Relaxed structures from a DFT study of the etch step (*O)2(*SiF)SiF + HF(g) → (*O)2SiF2 + *SiHF (HF breaking the Si-Si dimer bond; O inserted in two of its back bonds) on Si(100)-(2×1), with one F on each dimer atom

They can include metastable forms, forms that only their symmetry keeps from distorting, and reference structures, such as a clean host or a free molecule. Many lattices were held, and may come from another functional. Learned potentials proposed many of the starting structures, and made any amorphous part.

A slab (9 F, 17 H, 2 O and 56 Si atoms), relaxed in r2SCAN+rVV10 with the first 32 atoms held:
84
Lattice="10.8715 0 0 0 10.8715 0 0 0 25" pbc="T T F"
H 0.806 0.806 6.004
H 6.24 0.804 6
H 1.912 1.912 6.004
H 7.35 1.914 6
H 3.523 3.523 6.004
H 8.957 3.522 6
H 4.63 4.63 6.004
H 10.068 4.632 6
H 0.804 6.24 6
H 6.241 6.241 6.004
H 1.914 7.35 6
H 7.348 7.348 6.004
H 3.522 8.957 6
H 8.959 8.959 6.004
H 4.632 10.068 6
H 10.066 10.066 6.004
Si 0 0 6.927
Si 5.436 0 6.927
Si 2.718 2.718 6.927
Si 8.154 2.718 6.927
Si 0 5.436 6.927
Si 5.436 5.436 6.927
Si 2.718 8.154 6.927
Si 8.154 8.154 6.927
Si 4.077 1.359 8.286
Si 9.513 1.359 8.286
Si 1.359 4.077 8.286
Si 6.795 4.077 8.286
Si 4.077 6.795 8.286
Si 9.513 6.795 8.286
Si 1.359 9.513 8.286
Si 6.795 9.513 8.286
Si 8.133 0.019 9.644
Si 5.456 2.708 9.641
Si 10.853 2.741 9.638
Si 2.699 5.455 9.638
Si 0.028 8.126 9.642
Si 5.431 8.154 9.645
Si 2.734 10.857 9.614
Si 8.149 5.428 9.674
Si 1.344 1.332 10.908
Si 4.072 4.083 10.932
Si 9.506 9.492 10.919
Si 6.732 6.764 11.019
Si 4.101 9.544 11.004
Si 6.798 1.377 11.061
Si 9.536 4.092 11.069
Si 1.382 6.796 11.07
Si 2.743 2.667 12.201
Si 10.845 10.87 12.245
Si 8.172 8.126 12.266
Si 8.148 2.759 12.442
Si 5.295 5.43 12.399
Si 2.741 8.231 12.387
Si 5.44 10.868 12.43
Si 0.05 5.425 12.485
Si 9.507 1.286 13.698
Si 4.014 1.386 13.705
Si 1.376 3.831 13.667
Si 6.733 4.151 13.745
Si 9.5 6.841 13.746
Si 6.916 9.511 13.688
Si 1.304 9.573 13.686
Si 4.171 7.03 13.805
O 2.457 4.349 14.829
Si 2.201 0.473 14.917
Si 0.425 2.111 14.898
Si 7.692 5.95 14.943
Si 6.083 7.756 14.932
Si 10.385 8.681 14.913
Si 8.679 10.371 14.919
Si 5.455 2.672 15.045
O 3.221 6.759 15.145
F 6.509 1.602 15.642
Si 2.449 5.565 15.875
H 4.783 3.326 16.191
F 0.963 5.975 16.193
F 2.618 0.083 16.416
F 0.107 2.623 16.388
F 5.682 8.123 16.442
F 8.049 5.547 16.454
F 10.752 8.423 16.451
F 8.372 10.671 16.46
F 3.147 5.161 17.215

A slab (9 F, 17 H, 2 O and 56 Si atoms), relaxed in r2SCAN+rVV10 with the first 32 atoms held:
84
Lattice="10.8715 0 0 0 10.8715 0 0 0 25" pbc="T T F"
H 0.806 0.806 6.004
H 6.24 0.804 6
H 1.912 1.912 6.004
H 7.35 1.914 6
H 3.523 3.523 6.004
H 8.957 3.522 6
H 4.63 4.63 6.004
H 10.068 4.632 6
H 0.804 6.24 6
H 6.241 6.241 6.004
H 1.914 7.35 6
H 7.348 7.348 6.004
H 3.522 8.957 6
H 8.959 8.959 6.004
H 4.632 10.068 6
H 10.066 10.066 6.004
Si 0 0 6.927
Si 5.436 0 6.927
Si 2.718 2.718 6.927
Si 8.154 2.718 6.927
Si 0 5.436 6.927
Si 5.436 5.436 6.927
Si 2.718 8.154 6.927
Si 8.154 8.154 6.927
Si 4.077 1.359 8.286
Si 9.513 1.359 8.286
Si 1.359 4.077 8.286
Si 6.795 4.077 8.286
Si 4.077 6.795 8.286
Si 9.513 6.795 8.286
Si 1.359 9.513 8.286
Si 6.795 9.513 8.286
Si 8.127 0.024 9.64
Si 5.444 2.706 9.637
Si 10.855 2.737 9.648
Si 2.701 5.448 9.638
Si 8.175 5.417 9.645
Si 0.033 8.115 9.636
Si 5.42 8.173 9.642
Si 2.731 10.867 9.644
Si 4.067 4.074 10.938
Si 6.792 6.79 10.936
Si 9.517 9.498 10.892
Si 1.368 1.379 10.956
Si 6.78 1.377 11.057
Si 9.515 4.074 11.074
Si 1.368 6.77 11.072
Si 4.083 9.53 11.05
Si 8.172 8.153 12.238
Si 10.861 10.852 12.221
Si 2.721 2.752 12.312
Si 5.42 5.428 12.26
Si 2.738 8.153 12.422
Si 5.42 0.032 12.455
Si 8.123 2.737 12.455
Si 0.013 5.413 12.484
Si 9.481 1.225 13.652
Si 6.713 4.148 13.748
Si 9.466 6.843 13.712
Si 4.289 6.907 13.686
Si 1.292 9.529 13.669
Si 6.912 9.531 13.663
Si 4.011 1.428 13.771
Si 1.245 3.854 13.793
Si 2.168 0.441 14.878
Si 0.353 2.026 14.894
Si 7.662 5.968 14.921
Si 6.074 7.78 14.871
Si 10.374 8.645 14.908
Si 8.667 10.349 14.911
O 3.642 6.173 15.001
Si 5.06 3.1 15.075
O 1.932 4.372 15.203
Si 3.426 4.735 15.711
F 5.776 2.447 16.352
F 10.84 2.422 16.397
F 8.029 5.587 16.435
F 5.594 8.141 16.359
F 10.782 8.273 16.413
F 8.279 10.748 16.413
F 2.532 10.841 16.397
H 2.917 1.425 17.342
F 2.999 2.35 17.253
F 3.449 4.98 17.262

A slab (9 F, 17 H, 2 O and 56 Si atoms), relaxed in r2SCAN+rVV10 with the first 32 atoms held:
84
Lattice="10.8715 0 0 0 10.8715 0 0 0 25" pbc="T T F"
H 0.806 0.806 6.004
H 6.24 0.804 6
H 1.912 1.912 6.004
H 7.35 1.914 6
H 3.523 3.523 6.004
H 8.957 3.522 6
H 4.63 4.63 6.004
H 10.068 4.632 6
H 0.804 6.24 6
H 6.241 6.241 6.004
H 1.914 7.35 6
H 7.348 7.348 6.004
H 3.522 8.957 6
H 8.959 8.959 6.004
H 4.632 10.068 6
H 10.066 10.066 6.004
Si 0 0 6.927
Si 5.436 0 6.927
Si 2.718 2.718 6.927
Si 8.154 2.718 6.927
Si 0 5.436 6.927
Si 5.436 5.436 6.927
Si 2.718 8.154 6.927
Si 8.154 8.154 6.927
Si 4.077 1.359 8.286
Si 9.513 1.359 8.286
Si 1.359 4.077 8.286
Si 6.795 4.077 8.286
Si 4.077 6.795 8.286
Si 9.513 6.795 8.286
Si 1.359 9.513 8.286
Si 6.795 9.513 8.286
Si 8.13 0.026 9.639
Si 5.447 2.71 9.637
Si 10.852 2.735 9.641
Si 8.157 5.423 9.643
Si 2.706 5.453 9.638
Si 0.039 8.121 9.636
Si 5.416 8.171 9.648
Si 2.737 10.851 9.645
Si 1.364 1.363 10.935
Si 4.08 4.087 10.939
Si 9.526 9.507 10.891
Si 9.495 4.073 11.049
Si 6.774 6.787 10.956
Si 6.778 1.375 11.055
Si 1.385 6.786 11.073
Si 4.078 9.51 11.074
Si 8.173 8.163 12.223
Si -0.001 10.855 12.234
Si 2.727 2.733 12.26
Si 5.401 5.435 12.312
Si 0 5.419 12.421
Si 5.419 0.03 12.453
Si 8.121 2.737 12.454
Si 2.742 8.141 12.486
Si 9.497 1.247 13.659
Si 4.009 1.439 13.748
Si 1.248 3.868 13.684
Si 9.497 6.862 13.672
Si 6.93 9.546 13.654
Si 1.31 9.562 13.708
Si 6.726 4.145 13.77
Si 4.305 6.912 13.797
Si 2.187 0.492 14.919
Si 0.376 2.084 14.869
Si 7.714 5.985 14.881
Si 6.133 7.803 14.899
Si 10.381 8.657 14.906
Si 8.679 10.365 14.907
O 1.985 4.525 14.992
Si 5.054 3.095 15.073
O 3.794 6.224 15.21
Si 3.42 4.731 15.711
F 2.563 0.121 16.433
F 5.708 2.382 16.353
F 0.012 2.558 16.357
F 8.183 5.613 16.399
F 5.74 8.19 16.402
F 10.751 8.253 16.413
F 8.284 10.752 16.412
F 3.166 4.703 17.261
F 5.796 5.166 17.263
H 6.722 5.237 17.347

A slab (9 F, 17 H, 2 O and 56 Si atoms), relaxed in r2SCAN+rVV10 with the first 32 atoms held:
84
Lattice="10.8715 0 0 0 10.8715 0 0 0 25" pbc="T T F"
H 0.806 0.806 6.004
H 6.24 0.804 6
H 1.912 1.912 6.004
H 7.35 1.914 6
H 3.523 3.523 6.004
H 8.958 3.522 6
H 4.63 4.63 6.004
H 10.068 4.632 6
H 0.804 6.24 6
H 6.241 6.241 6.004
H 7.348 7.348 6.004
H 1.914 7.35 6
H 3.522 8.958 6
H 8.959 8.959 6.004
H 4.632 10.068 6
H 10.066 10.066 6.004
Si 0 0 6.927
Si 5.436 0 6.927
Si 2.718 2.718 6.927
Si 8.154 2.718 6.927
Si 0 5.436 6.927
Si 5.436 5.436 6.927
Si 2.718 8.154 6.927
Si 8.154 8.154 6.927
Si 4.077 1.359 8.286
Si 9.513 1.359 8.286
Si 1.359 4.077 8.286
Si 6.795 4.077 8.286
Si 4.077 6.795 8.286
Si 9.513 6.795 8.286
Si 1.359 9.513 8.286
Si 6.795 9.513 8.286
Si 8.135 0.02 9.643
Si 0.001 2.722 9.644
Si 5.447 2.697 9.64
Si 8.167 5.421 9.613
Si 2.7 5.453 9.638
Si 0.029 8.125 9.642
Si 5.414 8.172 9.637
Si 2.727 0.004 9.675
Si 4.071 4.079 10.932
Si 6.819 6.809 10.91
Si 9.534 9.518 10.918
Si 1.39 1.421 11.019
Si 9.481 4.052 11
Si 6.778 1.357 11.061
Si 1.36 6.772 11.07
Si 4.064 9.488 11.069
Si 5.484 5.408 12.203
Si 8.154 8.179 12.245
Si 0.028 10.852 12.266
Si 5.398 0.006 12.441
Si 8.158 2.716 12.43
Si 2.726 2.857 12.399
Si 10.794 5.412 12.381
Si 2.731 8.102 12.487
Si 9.518 1.241 13.686
Si 4.008 1.42 13.744
Si 6.768 4.14 13.707
Si 4.325 6.777 13.671
Si 9.454 6.848 13.682
Si 1.315 9.525 13.747
Si 6.873 9.522 13.699
Si 1.127 3.988 13.8
O 3.816 5.704 14.845
Si 2.207 0.464 14.942
Si 0.402 2.077 14.929
Si 7.682 5.953 14.915
Si 6.048 7.731 14.895
Si 10.346 8.637 14.91
Si 8.661 10.349 14.919
Si 5.483 2.698 15.049
O 1.397 4.953 15.128
F 6.552 1.645 15.647
Si 2.594 5.695 15.883
H 4.824 3.371 16.193
F 2.192 7.173 16.24
F 0.031 2.477 16.439
F 8.067 5.54 16.417
F 5.531 8.043 16.385
F 10.603 8.263 16.446
F 2.609 0.111 16.453
F 8.364 10.656 16.461
F 2.989 4.958 17.204
